Relaxed crystal structures

TaW4Bi (P4/nmm), relaxed in r2SCAN:
{"group": "P4/nmm", "origin": 2, "cell": {"a": 3.2, "c": 22.337}, "sites": [["W", "2c", 0.25, 0.25, 0.0356], ["W", "2c", 0.25, 0.25, 0.8949], ["W", "2c", 0.25, 0.25, 0.1765], ["W", "2c", 0.25, 0.25, 0.7541], ["Ta", "2c", 0.25, 0.25, 0.3167], ["Bi", "2c", 0.25, 0.25, 0.5871]]}

TaW4Pb (P4/nmm), relaxed in r2SCAN:
{"group": "P4/nmm", "origin": 2, "cell": {"a": 3.186, "c": 21.929}, "sites": [["W", "2c", 0.25, 0.25, 0.0367], ["W", "2c", 0.25, 0.25, 0.8929], ["W", "2c", 0.25, 0.25, 0.1809], ["W", "2c", 0.25, 0.25, 0.7489], ["Ta", "2c", 0.25, 0.25, 0.3247], ["Pb", "2c", 0.25, 0.25, 0.5736]]}

TaW4Sb (I4/mmm), relaxed in r2SCAN:
{"group": "I4/mmm", "cell": {"a": 3.192, "c": 45.546}, "sites": [["Sb", "4e", 0, 0, 0.0505], ["Ta", "4e", 0, 0, 0.4056], ["W", "4e", 0, 0, 0.1292], ["W", "4e", 0, 0, 0.3367], ["W", "4e", 0, 0, 0.1983], ["W", "4e", 0, 0, 0.2675]]}

TaW4Sn (I4/mmm), relaxed in r2SCAN:
{"group": "I4/mmm", "cell": {"a": 3.19, "c": 41.906}, "sites": [["Sn", "4e", 0, 0, 0.0344], ["Ta", "4e", 0, 0, 0.4196], ["W", "4e", 0, 0, 0.1187], ["W", "4e", 0, 0, 0.3443], ["W", "4e", 0, 0, 0.1938], ["W", "4e", 0, 0, 0.2691]]}

Ta2W9Sn (I4/mmm), relaxed in r2SCAN:
{"group": "I4/mmm", "cell": {"a": 3.187, "c": 80.266}, "sites": [["Sn", "4e", 0, 0, 0.0179], ["Ta", "4e", 0, 0, 0.458], ["W", "4e", 0, 0, 0.062], ["W", "4e", 0, 0, 0.4186], ["W", "4e", 0, 0, 0.1012], ["W", "4e", 0, 0, 0.3794], ["W", "4e", 0, 0, 0.1406], ["W", "4e", 0, 0, 0.3401], ["Ta", "4e", 0, 0, 0.1805], ["W", "4e", 0, 0, 0.299], ["W", "4e", 0, 0, 0.2204], ["W", "4e", 0, 0, 0.2597]]}

Ta3W13SnSb (I4mm), relaxed in r2SCAN:
{"group": "I4mm", "cell": {"a": 3.201, "c": 60.836}, "sites": [["Sn", "2a", 0, 0, -0.0005], ["Ta", "2a", 0, 0, 0.5304], ["W", "2a", 0, 0, 0.0565], ["W", "2a", 0, 0, 0.5821], ["W", "2a", 0, 0, 0.1081], ["W", "2a", 0, 0, 0.6337], ["W", "2a", 0, 0, 0.1599], ["W", "2a", 0, 0, 0.6853], ["Ta", "2a", 0, 0, 0.2124], ["W", "2a", 0, 0, 0.7393], ["W", "2a", 0, 0, 0.2649], ["W", "2a", 0, 0, 0.7909], ["W", "2a", 0, 0, 0.3167], ["W", "2a", 0, 0, 0.8425], ["W", "2a", 0, 0, 0.3683], ["W", "2a", 0, 0, 0.8941], ["Ta", "2a", 0, 0, 0.4201], ["Sb", "2a", 0, 0, 0.9501]]}

Ta3W13SnBi (I4mm), relaxed in r2SCAN:
{"group": "I4mm", "cell": {"a": 3.198, "c": 62.106}, "sites": [["Sn", "2a", 0, 0, 0.0021], ["Ta", "2a", 0, 0, 0.5326], ["W", "2a", 0, 0, 0.058], ["W", "2a", 0, 0, 0.583], ["W", "2a", 0, 0, 0.1086], ["W", "2a", 0, 0, 0.6336], ["W", "2a", 0, 0, 0.1594], ["W", "2a", 0, 0, 0.6843], ["Ta", "2a", 0, 0, 0.2108], ["W", "2a", 0, 0, 0.7372], ["W", "2a", 0, 0, 0.2623], ["W", "2a", 0, 0, 0.7878], ["W", "2a", 0, 0, 0.3131], ["W", "2a", 0, 0, 0.8383], ["W", "2a", 0, 0, 0.3638], ["W", "2a", 0, 0, 0.889], ["Ta", "2a", 0, 0, 0.4144], ["Bi", "2a", 0, 0, 0.949]]}

Ta5W17GeBi (I4mm), relaxed in r2SCAN:
{"group": "I4mm", "cell": {"a": 3.2, "c": 80.202}, "sites": [["Ge", "2a", 0, 0, 0.0026], ["Ta", "2a", 0, 0, 0.5201], ["W", "2a", 0, 0, 0.0401], ["W", "2a", 0, 0, 0.5595], ["W", "2a", 0, 0, 0.0792], ["W", "2a", 0, 0, 0.5985], ["Ta", "2a", 0, 0, 0.119], ["W", "2a", 0, 0, 0.6395], ["W", "2a", 0, 0, 0.1587], ["W", "2a", 0, 0, 0.6787], ["W", "2a", 0, 0, 0.1979], ["Ta", "2a", 0, 0, 0.7184], ["W", "2a", 0, 0, 0.2389], ["W", "2a", 0, 0, 0.7583], ["W", "2a", 0, 0, 0.278], ["W", "2a", 0, 0, 0.7977], ["W", "2a", 0, 0, 0.3171], ["Ta", "2a", 0, 0, 0.8375], ["W", "2a", 0, 0, 0.358], ["W", "2a", 0, 0, 0.8773], ["W", "2a", 0, 0, 0.3972], ["W", "2a", 0, 0, 0.9165], ["Ta", "2a", 0, 0, 0.4363], ["Bi", "2a", 0, 0, 0.9632]]}

Ta5W17GeSb (I4mm), relaxed in r2SCAN:
{"group": "I4mm", "cell": {"a": 3.198, "c": 79.278}, "sites": [["Ge", "2a", 0, 0, -0.0001], ["Ta", "2a", 0, 0, 0.5183], ["W", "2a", 0, 0, 0.0387], ["W", "2a", 0, 0, 0.5583], ["W", "2a", 0, 0, 0.0783], ["W", "2a", 0, 0, 0.5978], ["Ta", "2a", 0, 0, 0.1186], ["W", "2a", 0, 0, 0.6393], ["W", "2a", 0, 0, 0.1588], ["W", "2a", 0, 0, 0.679], ["W", "2a", 0, 0, 0.1985], ["Ta", "2a", 0, 0, 0.7192], ["W", "2a", 0, 0, 0.24], ["W", "2a", 0, 0, 0.7596], ["W", "2a", 0, 0, 0.2796], ["W", "2a", 0, 0, 0.7995], ["W", "2a", 0, 0, 0.3192], ["Ta", "2a", 0, 0, 0.8399], ["W", "2a", 0, 0, 0.3607], ["W", "2a", 0, 0, 0.8802], ["W", "2a", 0, 0, 0.4002], ["W", "2a", 0, 0, 0.9199], ["Ta", "2a", 0, 0, 0.4399], ["Sb", "2a", 0, 0, 0.9639]]}

Ta5W17GeAs (I4mm), relaxed in r2SCAN:
{"group": "I4mm", "cell": {"a": 3.203, "c": 77.511}, "sites": [["Ge", "2a", 0, 0, -0.0009], ["Ta", "2a", 0, 0, 0.5174], ["W", "2a", 0, 0, 0.0382], ["W", "2a", 0, 0, 0.5582], ["W", "2a", 0, 0, 0.0786], ["W", "2a", 0, 0, 0.5986], ["Ta", "2a", 0, 0, 0.1198], ["W", "2a", 0, 0, 0.6409], ["W", "2a", 0, 0, 0.1609], ["W", "2a", 0, 0, 0.6815], ["W", "2a", 0, 0, 0.2015], ["Ta", "2a", 0, 0, 0.7227], ["W", "2a", 0, 0, 0.2438], ["W", "2a", 0, 0, 0.7639], ["W", "2a", 0, 0, 0.2843], ["W", "2a", 0, 0, 0.8047], ["W", "2a", 0, 0, 0.3248], ["Ta", "2a", 0, 0, 0.8459], ["W", "2a", 0, 0, 0.3671], ["W", "2a", 0, 0, 0.887], ["W", "2a", 0, 0, 0.4076], ["W", "2a", 0, 0, 0.9273], ["Ta", "2a", 0, 0, 0.4486], ["As", "2a", 0, 0, 0.9659]]}

Ta5W17SiSb (I4mm), relaxed in r2SCAN:
{"group": "I4mm", "cell": {"a": 3.197, "c": 78.694}, "sites": [["Si", "2a", 0, 0, -0.0001], ["Ta", "2a", 0, 0, 0.5166], ["W", "2a", 0, 0, 0.0372], ["W", "2a", 0, 0, 0.5569], ["W", "2a", 0, 0, 0.0771], ["W", "2a", 0, 0, 0.5968], ["Ta", "2a", 0, 0, 0.1177], ["W", "2a", 0, 0, 0.6386], ["W", "2a", 0, 0, 0.1582], ["W", "2a", 0, 0, 0.6786], ["W", "2a", 0, 0, 0.1982], ["Ta", "2a", 0, 0, 0.7191], ["W", "2a", 0, 0, 0.2401], ["W", "2a", 0, 0, 0.7598], ["W", "2a", 0, 0, 0.28], ["W", "2a", 0, 0, 0.8], ["W", "2a", 0, 0, 0.3199], ["Ta", "2a", 0, 0, 0.8407], ["W", "2a", 0, 0, 0.3616], ["W", "2a", 0, 0, 0.8813], ["W", "2a", 0, 0, 0.4015], ["W", "2a", 0, 0, 0.9213], ["Ta", "2a", 0, 0, 0.4416], ["Sb", "2a", 0, 0, 0.9656]]}

Ta5W17GaTe (I4mm), relaxed in r2SCAN:
{"group": "I4mm", "cell": {"a": 3.198, "c": 79.424}, "sites": [["Ga", "2a", 0, 0, -0.0011], ["Ta", "2a", 0, 0, 0.5179], ["W", "2a", 0, 0, 0.0385], ["W", "2a", 0, 0, 0.5579], ["W", "2a", 0, 0, 0.0781], ["W", "2a", 0, 0, 0.5974], ["Ta", "2a", 0, 0, 0.1182], ["W", "2a", 0, 0, 0.6389], ["W", "2a", 0, 0, 0.1583], ["W", "2a", 0, 0, 0.6785], ["W", "2a", 0, 0, 0.198], ["Ta", "2a", 0, 0, 0.7187], ["W", "2a", 0, 0, 0.2394], ["W", "2a", 0, 0, 0.759], ["W", "2a", 0, 0, 0.279], ["W", "2a", 0, 0, 0.7989], ["W", "2a", 0, 0, 0.3185], ["Ta", "2a", 0, 0, 0.8392], ["W", "2a", 0, 0, 0.3599], ["W", "2a", 0, 0, 0.8793], ["W", "2a", 0, 0, 0.3994], ["W", "2a", 0, 0, 0.9188], ["Ta", "2a", 0, 0, 0.4394], ["Te", "2a", 0, 0, 0.9616]]}

Ta5W17GeSb (P4mm), relaxed in r2SCAN:
{"group": "P4mm", "cell": {"a": 6.398, "c": 9.617}, "sites": [["Ge", "1a", 0, 0, -0.0176], ["W", "1b", 0.5, 0.5, 0.9963], ["W", "2c", 0.5, 0, 0.9963], ["Ta", "4d", 0.2452, 0.2452, 0.164], ["W", "1a", 0, 0, 0.3412], ["Sb", "1b", 0.5, 0.5, 0.3401], ["W", "2c", 0.5, 0, 0.3376], ["W", "4d", 0.2459, 0.2459, 0.5052], ["Ta", "1a", 0, 0, 0.6748], ["W", "1b", 0.5, 0.5, 0.6656], ["W", "2c", 0.5, 0, 0.6683], ["W", "4d", 0.2549, 0.2549, 0.8326]]}

Ta5W17Ge2 (P4mm), relaxed in r2SCAN:
{"group": "P4mm", "cell": {"a": 6.372, "c": 9.577}, "sites": [["Ge", "1a", 0, 0, -0.0176], ["W", "1b", 0.5, 0.5, 0.9898], ["W", "2c", 0.5, 0, 0.9919], ["Ta", "4d", 0.2497, 0.2497, 0.1616], ["W", "1a", 0, 0, 0.3336], ["Ge", "1b", 0.5, 0.5, 0.3389], ["W", "2c", 0.5, 0, 0.3323], ["W", "4d", 0.2487, 0.2487, 0.497], ["Ta", "1a", 0, 0, 0.6679], ["W", "1b", 0.5, 0.5, 0.6576], ["W", "2c", 0.5, 0, 0.6618], ["W", "4d", 0.2541, 0.2541, 0.827]]}

Ta5W17GeSb (I4/mmm), relaxed in r2SCAN:
{"group": "I4/mmm", "cell": {"a": 3.198, "c": 158.217}, "sites": [["Ge", "4e", 0, 0, 0.0078], ["Ta", "4e", 0, 0, 0.5169], ["W", "4e", 0, 0, 0.0271], ["W", "4e", 0, 0, 0.5369], ["W", "4e", 0, 0, 0.0469], ["W", "4e", 0, 0, 0.5567], ["Ta", "4e", 0, 0, 0.0671], ["W", "4e", 0, 0, 0.5775], ["W", "4e", 0, 0, 0.0873], ["W", "4e", 0, 0, 0.5974], ["W", "4e", 0, 0, 0.1072], ["Ta", "4e", 0, 0, 0.6175], ["W", "4e", 0, 0, 0.1279], ["W", "4e", 0, 0, 0.6378], ["W", "4e", 0, 0, 0.1477], ["W", "4e", 0, 0, 0.6577], ["W", "4e", 0, 0, 0.1676], ["Ta", "4e", 0, 0, 0.6779], ["W", "4e", 0, 0, 0.1884], ["W", "4e", 0, 0, 0.6981], ["W", "4e", 0, 0, 0.2082], ["W", "4e", 0, 0, 0.718], ["Ta", "4e", 0, 0, 0.228], ["Sb", "4e", 0, 0, 0.74]]}

Ta5W17GeSb (P4mm), relaxed in r2SCAN:
{"group": "P4mm", "cell": {"a": 3.203, "c": 38.744}, "sites": [["Ge", "1a", 0, 0, -0.0001], ["Ta", "1b", 0.5, 0.5, 0.0381], ["W", "1a", 0, 0, 0.0791], ["W", "1b", 0.5, 0.5, 0.1191], ["W", "1a", 0, 0, 0.1601], ["W", "1b", 0.5, 0.5, 0.1999], ["Ta", "1a", 0, 0, 0.2423], ["W", "1b", 0.5, 0.5, 0.2848], ["W", "1a", 0, 0, 0.3244], ["W", "1b", 0.5, 0.5, 0.3658], ["W", "1a", 0, 0, 0.4054], ["Ta", "1b", 0.5, 0.5, 0.4477], ["Sb", "1a", 0, 0, 0.502], ["Ta", "1b", 0.5, 0.5, 0.5556], ["W", "1a", 0, 0, 0.5975], ["W", "1b", 0.5, 0.5, 0.6374], ["W", "1a", 0, 0, 0.6784], ["W", "1b", 0.5, 0.5, 0.7186], ["W", "1a", 0, 0, 0.7594], ["W", "1b", 0.5, 0.5, 0.7999], ["W", "1a", 0, 0, 0.8405], ["W", "1b", 0.5, 0.5, 0.8808], ["W", "1a", 0, 0, 0.9213], ["Ta", "1b", 0.5, 0.5, 0.9619]]}
